Relaxed structures: P63/mmc Mg(0001) on P-3m1 PtSe2(0001)

4 cells of Mg(0001) on 3 of PtSe2(0001), with [2-1-10] along [1-100]; the film is strained by +2.8% and +2.8% in the plane and −1.3% along its normal. The learned potential PET-MAD placed the film on the substrate, for up to three pairs of terminations. DFT then relaxed up to 6 Å on each side of the interface, with the rest of the substrate held and the rest of the film rigid, and the same atoms of each slab alone.

The interface (Mg20Pt9Se18), relaxed in r2SCAN+rVV10:
47
Lattice="0 6.461 0 -5.5954 -3.2305 0 0 0 40.32" pbc="T T F"
Se -5.59 1.076 7.388
Se -1.86 1.076 7.388
Se -3.725 4.306 7.388
Pt -3.725 -0.001 8.693
Pt -5.59 3.23 8.693
Pt -1.86 3.23 8.693
Se -5.593 -1.078 9.979
Se -3.728 2.153 9.979
Se -1.863 5.383 9.979
Se -3.73 -2.154 12.679
Se -1.865 1.077 12.679
Se 0 4.307 12.679
Pt -3.73 0 13.982
Pt 0 0 13.982
Pt -1.865 3.231 13.982
Se -1.865 -1.077 15.284
Se -3.73 2.154 15.284
Se 0 2.154 15.284
Se -3.717 -2.118 17.824
Se -1.839 1.035 17.822
Se -0.05 4.297 17.821
Pt -3.727 -0.002 19.097
Pt -5.594 3.218 19.096
Pt -1.87 3.222 19.096
Se -3.729 2.145 20.375
Se -5.589 -1.084 20.611
Se -1.861 5.369 20.707
Mg -3.74 -1.092 22.662
Mg -0.919 0.541 22.658
Mg -0.913 3.744 22.663
Mg -3.719 2.136 22.937
Mg -4.67 -2.684 25.237
Mg -4.674 0.494 25.244
Mg -1.825 2.138 25.242
Mg -1.861 5.366 25.223
Mg -3.721 -1.092 27.747
Mg -0.924 0.523 27.747
Mg -3.721 2.138 27.747
Mg -0.924 3.754 27.747
Mg -4.653 0.518 30.327
Mg -1.855 2.133 30.327
Mg -4.653 3.748 30.327
Mg -1.855 5.364 30.327
Mg -3.72 -1.093 32.909
Mg -0.922 0.522 32.909
Mg -3.72 2.137 32.909
Mg -0.922 3.752 32.909

The strained slab of P63/mmc Mg(0001) alone (Mg20), relaxed in r2SCAN+rVV10:
20
Lattice="0 6.461 0 -5.5954 -3.2305 0 0 0 24" pbc="T T F"
Mg -3.73 -1.096 6.852
Mg -0.933 0.519 6.851
Mg -3.73 2.134 6.855
Mg -0.933 3.749 6.851
Mg -4.662 0.523 9.429
Mg -1.865 2.138 9.429
Mg -4.662 3.752 9.429
Mg -1.864 5.368 9.428
Mg -3.731 -1.095 11.986
Mg -0.933 0.52 11.986
Mg -3.731 2.135 11.986
Mg -0.933 3.751 11.986
Mg -4.663 0.515 14.567
Mg -1.865 2.13 14.567
Mg -4.663 3.745 14.567
Mg -1.865 5.361 14.567
Mg -3.73 -1.096 17.149
Mg -0.932 0.519 17.149
Mg -3.73 2.134 17.149
Mg -0.932 3.749 17.149
